Relaxed structures from a DFT study of these cases:
- tetrakis(dimethylamido)molybdenum adsorbed on a full inhibitor layer of butanethiol (bound by BuSH → C4H9S* + ½ H2; 5.6 per nm²) on bare TiN(100)
- the reaction Mo(NMe2)4 → C8H23MoN4* + H* (by C-H scission, on the surface's metal atoms; Mo(NMe2)4 = tetrakis(dimethylamido)molybdenum) at a full inhibitor layer of butanethiol (bound by BuSH → C4H9S* + ½ H2; 5.6 per nm²) on bare TiN(100)
- the reaction [C4H9S]* + Mo(NMe2)4 → NMe2* + [C4H9S]Mo(NMe2)3 (Mo(NMe2)4 = tetrakis(dimethylamido)molybdenum) at a full inhibitor layer of butanethiol (bound by BuSH → C4H9S* + ½ H2; 5.6 per nm²) on bare TiN(100)
- tetrakis(dimethylamido)molybdenum adsorbed on a full inhibitor layer of butanethiol (bound by BuSH → C4H9S* + ½ H2; 5.6 per nm²), less one molecule per cell, on bare TiN(100)
- the reaction [C4H9S]* + Mo(NMe2)4 → NMe2* + [C4H9S]Mo(NMe2)3 (Mo(NMe2)4 = tetrakis(dimethylamido)molybdenum) at a full inhibitor layer of butanethiol (bound by BuSH → C4H9S* + ½ H2; 5.6 per nm²), less one molecule per cell, on bare TiN(100)
- the reaction Mo(NMe2)4 → C8H23MoN4* + H* (by C-H scission, on the surface's metal atoms; Mo(NMe2)4 = tetrakis(dimethylamido)molybdenum) at a full inhibitor layer of butanethiol (bound by BuSH → C4H9S* + ½ H2; 5.6 per nm²), less one molecule per cell, on bare TiN(100)

They can include metastable forms and reference structures, such as a clean host or a free molecule. Learned potentials proposed many of the starting structures, and made any amorphous part.

A slab (C48H114MoN84S10Ti80), relaxed in r2SCAN+rVV10 with the first 80 atoms held:
337
Lattice="13.3585 0 0 0 13.3585 0 0 0 35" pbc="T T F"
N 0 0 6
N 6.679 0 6
Ti 4.676 0.668 6
Ti 11.355 0.668 6
N 2.672 1.336 6
N 9.351 1.336 6
Ti 0.668 2.004 6
Ti 7.347 2.004 6
N 5.343 2.672 6
N 12.023 2.672 6
Ti 3.34 3.34 6
Ti 10.019 3.34 6
N 1.336 4.008 6
N 8.015 4.008 6
Ti 6.011 4.676 6
Ti 12.691 4.676 6
N 4.008 5.343 6
N 10.687 5.343 6
Ti 2.004 6.011 6
Ti 8.683 6.011 6
N 0 6.679 6
N 6.679 6.679 6
Ti 4.676 7.347 6
Ti 11.355 7.347 6
N 2.672 8.015 6
N 9.351 8.015 6
Ti 0.668 8.683 6
Ti 7.347 8.683 6
N 5.343 9.351 6
N 12.023 9.351 6
Ti 3.34 10.019 6
Ti 10.019 10.019 6
N 1.336 10.687 6
N 8.015 10.687 6
Ti 6.011 11.355 6
Ti 12.691 11.355 6
N 4.008 12.023 6
N 10.687 12.023 6
Ti 2.004 12.691 6
Ti 8.683 12.691 6
Ti 0 0 8.112
Ti 6.679 0 8.112
N 4.676 0.668 8.112
N 11.355 0.668 8.112
Ti 2.672 1.336 8.112
Ti 9.351 1.336 8.112
N 0.668 2.004 8.112
N 7.347 2.004 8.112
Ti 5.343 2.672 8.112
Ti 12.023 2.672 8.112
N 3.34 3.34 8.112
N 10.019 3.34 8.112
Ti 1.336 4.008 8.112
Ti 8.015 4.008 8.112
N 6.011 4.676 8.112
N 12.691 4.676 8.112
Ti 4.008 5.343 8.112
Ti 10.687 5.343 8.112
N 2.004 6.011 8.112
N 8.683 6.011 8.112
Ti 0 6.679 8.112
Ti 6.679 6.679 8.112
N 4.676 7.347 8.112
N 11.355 7.347 8.112
Ti 2.672 8.015 8.112
Ti 9.351 8.015 8.112
N 0.668 8.683 8.112
N 7.347 8.683 8.112
Ti 5.343 9.351 8.112
Ti 12.023 9.351 8.112
N 3.34 10.019 8.112
N 10.019 10.019 8.112
Ti 1.336 10.687 8.112
Ti 8.015 10.687 8.112
N 6.011 11.355 8.112
N 12.691 11.355 8.112
Ti 4.008 12.023 8.112
Ti 10.687 12.023 8.112
N 2.004 12.691 8.112
N 8.683 12.691 8.112
Ti 4.662 0.661 10.235
Ti 11.366 0.673 10.224
Ti 0.655 1.996 10.236
Ti 7.358 2.009 10.224
Ti 3.351 3.345 10.224
Ti 10.006 3.332 10.235
Ti 5.998 4.668 10.235
Ti 12.702 4.68 10.223
Ti 1.991 6.004 10.235
Ti 8.694 6.016 10.223
Ti 11.341 7.34 10.234
Ti 4.687 7.353 10.223
Ti 0.68 8.689 10.224
Ti 7.333 8.676 10.234
Ti 3.326 10.012 10.235
Ti 10.03 10.025 10.223
Ti 12.678 11.348 10.235
Ti 6.022 11.361 10.223
Ti 2.015 12.696 10.223
Ti 8.67 12.684 10.235
N 6.673 0.008 10.266
N 2.666 1.344 10.266
N 9.355 1.326 10.269
N 5.347 2.662 10.269
N 12.017 2.68 10.266
N 1.339 3.998 10.269
N 8.009 4.016 10.266
N 10.69 5.333 10.268
N 4.001 5.352 10.266
N 6.683 6.669 10.268
N 13.352 6.688 10.265
N 2.675 8.005 10.268
N 9.345 8.024 10.265
N 12.026 9.341 10.268
N 5.337 9.359 10.265
N 1.33 10.695 10.266
N 8.019 10.677 10.268
N 4.011 12.013 10.269
N 10.681 12.031 10.266
N 0.004 13.349 10.269
N 4.609 0.637 12.294
N 11.413 0.697 12.258
N 0.602 1.972 12.294
N 7.405 2.033 12.259
N 9.953 3.308 12.294
N 3.397 3.369 12.26
N 5.945 4.645 12.294
N 12.748 4.705 12.259
N 1.937 5.98 12.292
N 8.741 6.041 12.258
N 11.286 7.316 12.289
N 4.734 7.377 12.259
N 0.727 8.713 12.26
N 7.279 8.651 12.29
N 3.274 9.988 12.293
N 10.078 10.049 12.258
N 12.626 11.324 12.296
N 6.068 11.385 12.259
N 2.061 12.72 12.26
N 8.617 12.66 12.294
Ti 6.67 0.024 12.374
Ti 9.366 1.312 12.369
Ti 2.663 1.359 12.374
Ti 5.357 2.649 12.37
Ti 12.015 2.694 12.374
Ti 1.35 3.984 12.369
Ti 8.006 4.031 12.373
Ti 10.701 5.319 12.368
Ti 3.998 5.367 12.372
Ti 6.693 6.656 12.369
Ti 13.349 6.703 12.371
Ti 2.686 7.992 12.368
Ti 9.341 8.038 12.37
Ti 12.037 9.33 12.368
Ti 5.335 9.374 12.373
Ti 1.328 10.709 12.375
Ti 8.028 10.666 12.368
Ti 4.021 11.999 12.369
Ti 10.678 12.045 12.374
Ti 0.015 13.333 12.369
S 10.282 0.075 14.519
S 6.266 1.419 14.52
S 2.26 2.747 14.52
S 11.613 4.081 14.52
S 7.603 5.428 14.52
S 3.59 6.76 14.515
S 12.924 8.097 14.512
S 8.925 9.438 14.507
S 4.937 10.766 14.521
S 0.943 12.089 14.529
H 1.404 5.934 15.124
H 10.728 7.281 15.105
H 4.086 0.603 15.172
H 0.081 1.929 15.173
H 9.432 3.265 15.167
H 5.419 4.62 15.164
H 6.737 8.645 15.164
H 2.768 9.95 15.214
H 12.133 11.259 15.198
H 8.099 12.623 15.164
C 11.67 7.428 15.645
C 5.041 0.75 15.688
C 1.037 2.075 15.689
C 10.387 3.409 15.685
C 6.373 4.765 15.684
C 2.347 6.089 15.659
C 7.698 8.774 15.674
C 3.736 10.086 15.709
C 13.091 11.413 15.708
C 9.053 12.769 15.684
H 1.396 1.088 15.989
H 10.744 2.421 15.984
H 6.726 3.777 15.99
H 2.703 5.105 15.973
H 12.018 6.441 15.956
H 8.044 7.781 15.967
H 4.099 9.095 15.991
H 0.098 10.428 16.011
H 9.407 11.782 15.99
H 5.4 13.122 15.99
H 8.455 1.281 16.55
H 1.729 7.959 16.511
H 11.04 9.29 16.506
H 4.445 2.618 16.558
H 0.445 3.942 16.559
H 9.796 5.276 16.557
H 5.784 6.638 16.551
H 7.112 10.636 16.562
H 3.149 11.937 16.624
H 12.513 13.288 16.575
C 11.47 8.342 16.844
C 8.883 0.33 16.884
C 4.874 1.667 16.89
C 0.872 2.992 16.892
C 10.219 4.323 16.889
C 6.2 5.683 16.885
C 2.143 7.006 16.855
C 7.56 9.69 16.881
C 3.607 10.99 16.927
C 12.922 12.329 16.911
H 9.871 0.557 17.301
H 5.863 1.894 17.307
H 1.862 3.217 17.308
H 11.208 4.544 17.31
H 7.186 5.898 17.315
H 3.117 7.227 17.309
H 12.447 8.577 17.28
H 8.561 9.929 17.259
H 4.611 11.229 17.299
H 0.55 12.539 17.344
H 0.266 6.135 17.441
H 4.322 4.857 17.528
H 9.598 7.494 17.479
H 11.035 11.515 17.545
H 3.011 0.83 17.566
H 12.362 2.172 17.571
H 8.347 3.499 17.554
H 5.728 8.857 17.648
H 7.019 12.854 17.554
H 1.785 10.138 17.707
C 1.227 6.389 17.904
C 10.581 7.715 17.911
C 4.002 1.053 17.979
C 13.356 2.382 17.982
C 9.338 3.712 17.973
C 5.307 5.073 17.959
C 6.74 9.076 18.009
C 12.017 11.731 17.982
C 8.009 13.075 17.97
C 2.802 10.355 18.056
H 1.657 5.441 18.244
H 11.004 6.75 18.207
H 4.428 0.089 18.277
H 0.414 1.413 18.276
H 9.754 2.742 18.269
H 5.721 4.107 18.265
H 7.177 8.111 18.288
H 3.247 9.386 18.311
H 12.423 10.763 18.299
H 8.433 12.11 18.266
H 0.532 8.242 18.797
H 11.429 0.245 18.913
H 7.43 1.572 18.944
H 3.427 2.913 18.947
H 8.77 5.569 18.948
H 4.716 6.933 18.917
H 10.02 9.576 18.887
H 12.795 4.241 18.96
H 6.196 10.931 19.004
C 0.993 7.299 19.099
C 10.42 8.592 19.144
H 2.221 12.169 19.108
C 7.863 0.602 19.201
C 3.859 1.942 19.207
C 13.225 3.269 19.214
C 9.197 4.596 19.204
C 5.145 5.963 19.184
C 6.668 9.973 19.239
C 11.848 12.635 19.196
C 2.744 11.228 19.304
H 1.935 7.546 19.594
H 11.385 8.75 19.629
H 7.668 10.188 19.624
H 3.75 11.481 19.65
H 8.835 0.79 19.666
H 4.832 2.131 19.67
H 0.845 3.452 19.668
H 10.17 4.779 19.67
H 6.11 6.153 19.662
H 12.81 12.828 19.681
H 0.34 6.828 19.84
H 4.489 5.499 19.926
H 9.748 8.136 19.876
H 11.183 12.186 19.938
H 7.218 0.136 19.95
H 3.214 1.481 19.96
H 12.587 2.807 19.971
H 8.549 4.133 19.953
H 6.097 9.503 20.041
H 2.23 10.72 20.125
H 0.097 10.583 20.642
H 3.986 9.056 20.715
H 13.161 8.878 21.033
H 3.286 7.49 21.167
C 13.081 9.896 21.413
C 3.928 8.299 21.509
H 12.018 10.127 21.563
H 4.939 7.892 21.651
H 1.595 5.269 21.755
H 12.6 6.177 21.839
H 0.903 12.077 22.431
H 4.438 10.702 22.559
C 1.732 5.725 22.747
N 0.451 10.018 22.664
C 12.863 6.624 22.808
N 3.421 8.849 22.754
H 2.79 5.962 22.869
N 0.926 6.929 22.867
H 12.275 7.534 22.933
C 0.448 11.387 23.155
C 4.299 9.884 23.279
H 12.78 11.732 23.337
Mo 1.608 8.655 23.4
H 1.454 4.97 23.495
H 5.292 9.471 23.504
H 12.57 5.909 23.589
H 1.002 11.455 24.094
H 3.886 10.298 24.201
N 1.624 8.801 25.334
H 3.489 7.864 25.534
H 13.064 9.639 25.474
C 0.455 9.171 26.115
C 2.634 8.148 26.15
H 2.245 7.244 26.642
H 13.355 8.301 26.605
H 2.991 8.823 26.94
H 0.725 9.886 26.905

A slab (C48H114MoN84S10Ti80), relaxed in r2SCAN+rVV10 with the first 80 atoms held:
337
Lattice="13.3585 0 0 0 13.3585 0 0 0 35" pbc="T T F"
N 0 0 6
N 6.679 0 6
Ti 4.676 0.668 6
Ti 11.355 0.668 6
N 2.672 1.336 6
N 9.351 1.336 6
Ti 0.668 2.004 6
Ti 7.347 2.004 6
N 5.343 2.672 6
N 12.023 2.672 6
Ti 3.34 3.34 6
Ti 10.019 3.34 6
N 1.336 4.008 6
N 8.015 4.008 6
Ti 6.011 4.676 6
Ti 12.691 4.676 6
N 4.008 5.343 6
N 10.687 5.343 6
Ti 2.004 6.011 6
Ti 8.683 6.011 6
N 0 6.679 6
N 6.679 6.679 6
Ti 4.676 7.347 6
Ti 11.355 7.347 6
N 2.672 8.015 6
N 9.351 8.015 6
Ti 0.668 8.683 6
Ti 7.347 8.683 6
N 5.343 9.351 6
N 12.023 9.351 6
Ti 3.34 10.019 6
Ti 10.019 10.019 6
N 1.336 10.687 6
N 8.015 10.687 6
Ti 6.011 11.355 6
Ti 12.691 11.355 6
N 4.008 12.023 6
N 10.687 12.023 6
Ti 2.004 12.691 6
Ti 8.683 12.691 6
Ti 0 0 8.112
Ti 6.679 0 8.112
N 4.676 0.668 8.112
N 11.355 0.668 8.112
Ti 2.672 1.336 8.112
Ti 9.351 1.336 8.112
N 0.668 2.004 8.112
N 7.347 2.004 8.112
Ti 5.343 2.672 8.112
Ti 12.023 2.672 8.112
N 3.34 3.34 8.112
N 10.019 3.34 8.112
Ti 1.336 4.008 8.112
Ti 8.015 4.008 8.112
N 6.011 4.676 8.112
N 12.691 4.676 8.112
Ti 4.008 5.343 8.112
Ti 10.687 5.343 8.112
N 2.004 6.011 8.112
N 8.683 6.011 8.112
Ti 0 6.679 8.112
Ti 6.679 6.679 8.112
N 4.676 7.347 8.112
N 11.355 7.347 8.112
Ti 2.672 8.015 8.112
Ti 9.351 8.015 8.112
N 0.668 8.683 8.112
N 7.347 8.683 8.112
Ti 5.343 9.351 8.112
Ti 12.023 9.351 8.112
N 3.34 10.019 8.112
N 10.019 10.019 8.112
Ti 1.336 10.687 8.112
Ti 8.015 10.687 8.112
N 6.011 11.355 8.112
N 12.691 11.355 8.112
Ti 4.008 12.023 8.112
Ti 10.687 12.023 8.112
N 2.004 12.691 8.112
N 8.683 12.691 8.112
Ti 4.662 0.661 10.235
Ti 11.367 0.673 10.224
Ti 0.655 1.996 10.235
Ti 7.359 2.009 10.224
Ti 3.351 3.345 10.224
Ti 10.005 3.332 10.235
Ti 5.998 4.668 10.235
Ti 12.702 4.681 10.224
Ti 1.99 6.004 10.235
Ti 8.694 6.017 10.224
Ti 11.341 7.34 10.235
Ti 4.687 7.353 10.224
Ti 0.679 8.689 10.224
Ti 7.334 8.676 10.235
Ti 3.326 10.012 10.235
Ti 10.031 10.025 10.224
Ti 12.678 11.348 10.235
Ti 6.023 11.361 10.223
Ti 2.015 12.696 10.224
Ti 8.67 12.684 10.235
N 6.673 0.009 10.266
N 2.666 1.344 10.266
N 9.355 1.326 10.269
N 5.347 2.661 10.269
N 12.016 2.68 10.266
N 1.34 3.997 10.269
N 8.009 4.016 10.267
N 10.691 5.333 10.269
N 4.001 5.352 10.266
N 6.683 6.669 10.269
N 13.352 6.688 10.266
N 2.676 8.005 10.269
N 9.345 8.023 10.266
N 12.027 9.341 10.269
N 5.337 9.36 10.266
N 1.33 10.695 10.266
N 8.019 10.677 10.269
N 4.011 12.013 10.269
N 10.681 12.031 10.266
N 0.004 13.348 10.27
N 4.609 0.637 12.293
N 11.413 0.697 12.26
N 0.601 1.972 12.293
N 7.405 2.033 12.259
N 9.952 3.308 12.293
N 3.398 3.369 12.258
N 5.945 4.644 12.293
N 12.748 4.705 12.26
N 1.936 5.98 12.291
N 8.74 6.04 12.26
N 11.287 7.316 12.291
N 4.734 7.377 12.258
N 0.726 8.712 12.26
N 7.28 8.652 12.291
N 3.273 9.988 12.293
N 10.077 10.048 12.26
N 12.625 11.324 12.293
N 6.071 11.385 12.255
N 2.061 12.72 12.26
N 8.617 12.66 12.293
Ti 6.671 0.024 12.374
Ti 9.366 1.312 12.37
Ti 2.663 1.359 12.374
Ti 5.358 2.648 12.37
Ti 12.014 2.694 12.374
Ti 1.35 3.985 12.369
Ti 8.006 4.031 12.375
Ti 10.701 5.32 12.369
Ti 3.999 5.365 12.372
Ti 6.694 6.656 12.37
Ti 13.349 6.702 12.373
Ti 2.686 7.992 12.368
Ti 9.341 8.038 12.373
Ti 12.037 9.328 12.369
Ti 5.335 9.374 12.371
Ti 1.328 10.709 12.375
Ti 8.03 10.665 12.369
Ti 4.022 12.001 12.368
Ti 10.678 12.045 12.375
Ti 0.015 13.334 12.37
S 10.278 0.073 14.522
S 6.268 1.418 14.52
S 2.26 2.753 14.518
S 11.609 4.082 14.52
S 7.6 5.423 14.524
S 3.595 6.752 14.512
S 12.937 8.092 14.518
S 8.93 9.431 14.518
S 4.941 10.774 14.51
S 0.929 12.094 14.524
H 1.407 5.943 15.149
H 10.752 7.27 15.14
H 4.085 0.608 15.168
H 0.075 1.944 15.159
H 9.424 3.276 15.166
H 5.417 4.613 15.171
H 6.741 8.63 15.156
H 2.761 9.969 15.171
H 12.111 11.277 15.182
H 8.095 12.621 15.168
C 5.041 0.75 15.686
C 1.03 2.083 15.679
C 10.381 3.41 15.683
C 6.371 4.757 15.69
C 2.359 6.09 15.671
C 11.7 7.417 15.668
C 7.696 8.764 15.677
C 3.721 10.106 15.681
C 13.069 11.418 15.695
C 9.05 12.761 15.686
H 1.382 1.093 15.978
H 10.731 2.418 15.976
H 6.725 3.768 15.992
H 2.712 5.104 15.985
H 12.056 6.43 15.972
H 8.044 7.772 15.972
H 4.075 9.116 15.976
H 0.067 10.428 15.988
H 9.403 11.771 15.983
H 5.395 13.12 15.985
H 1.779 7.975 16.508
H 11.095 9.283 16.539
H 8.468 1.271 16.565
H 4.456 2.619 16.562
H 0.45 3.953 16.559
H 9.803 5.276 16.568
H 5.79 6.63 16.559
H 7.111 10.629 16.561
H 3.138 11.971 16.568
H 12.493 13.285 16.577
C 8.886 0.314 16.893
C 4.875 1.664 16.891
C 0.863 2.994 16.886
C 10.221 4.318 16.893
C 6.201 5.673 16.893
C 2.194 7.024 16.858
C 11.515 8.328 16.872
C 7.533 9.673 16.886
C 3.571 11.018 16.889
C 12.909 12.327 16.904
H 9.875 0.528 17.315
H 5.864 1.88 17.314
H 1.851 3.203 17.314
H 11.212 4.53 17.313
H 7.188 5.883 17.324
H 3.184 7.246 17.274
H 12.496 8.549 17.307
H 8.523 9.891 17.304
H 4.565 11.241 17.294
H 0.541 12.538 17.326
H 12.332 2.201 17.542
H 4.317 4.86 17.536
H 9.634 7.5 17.508
H 3 0.844 17.554
H 8.344 3.506 17.56
H 0.317 6.226 17.557
H 5.664 8.846 17.554
H 1.714 10.185 17.58
H 11.032 11.509 17.562
H 7.008 12.857 17.552
C 10.619 7.71 17.939
C 3.991 1.053 17.973
C 13.33 2.381 17.959
C 9.339 3.706 17.975
C 5.303 5.069 17.968
C 1.311 6.453 17.96
C 6.657 9.056 17.969
C 2.713 10.394 17.981
C 12.021 11.72 17.985
C 8 13.061 17.972
H 0.366 1.398 18.236
H 11.031 6.739 18.235
H 4.404 0.082 18.268
H 9.747 2.731 18.262
H 5.709 4.099 18.272
H 1.727 5.497 18.3
H 7.073 8.085 18.258
H 3.137 9.422 18.253
H 12.432 10.75 18.289
H 8.409 12.088 18.264
H 0.734 8.352 18.841
H 11.47 0.235 18.938
H 4.733 6.934 18.932
H 10.059 9.569 18.918
H 7.446 1.561 18.954
H 3.434 2.913 18.95
H 12.837 4.244 18.968
H 8.793 5.562 18.968
H 6.099 10.91 18.957
H 2.142 12.226 19.005
C 1.188 7.404 19.142
C 7.863 0.583 19.207
C 3.853 1.936 19.206
C 13.222 3.248 19.206
C 9.212 4.583 19.214
C 5.147 5.957 19.196
C 10.468 8.588 19.173
C 6.519 9.933 19.207
C 2.595 11.257 19.23
C 11.875 12.615 19.209
H 2.175 7.637 19.551
H 11.437 8.752 19.65
H 8.836 0.755 19.676
H 4.826 2.11 19.674
H 0.847 3.378 19.667
H 10.19 4.751 19.675
H 6.113 6.132 19.679
H 7.492 10.105 19.675
H 3.578 11.448 19.67
H 12.843 12.783 19.69
H 4.482 5.499 19.934
H 0.584 6.986 19.95
H 9.805 8.129 19.912
H 11.205 12.17 19.949
H 7.209 0.123 19.952
H 3.199 1.476 19.952
H 12.56 2.801 19.952
H 8.564 4.12 19.963
H 5.867 9.468 19.951
H 1.979 10.767 19.988
H 12.042 6.225 20.822
H 13.226 9.201 21.122
H 0.901 5.07 21.245
H 11.916 10.31 21.565
H 0.233 10.878 21.582
H 2.663 7.469 21.694
C 12.948 10.014 21.796
C 11.993 6.413 21.904
H 11.45 7.347 22.055
H 3.588 8.925 22.121
C 0.72 5.274 22.308
H 11.415 5.592 22.351
N 13.328 6.507 22.474
C 3.243 7.946 22.485
H 0.18 4.41 22.72
H 4.134 7.331 22.671
H 1.688 5.351 22.808
N 13.066 9.584 23.18
Mo 0.511 7.903 23.695
N 2.44 8.065 23.693
H 0.184 11.514 23.923
H 11.827 11.083 23.995
C 12.845 10.684 24.104
H 3.546 9.699 24.478
C 3.178 8.705 24.769
H 4.051 8.103 25.054
H 12.97 10.345 25.133
H 11.387 8.329 25.259
N 13.28 7.454 25.485
H 2.541 8.816 25.648
C 11.914 7.657 25.938
H 1.645 6.357 25.959
H 11.356 6.712 25.993
C 0.634 6.518 26.338
H 0.125 5.545 26.395
H 11.898 8.105 26.942
H 0.711 6.907 27.363
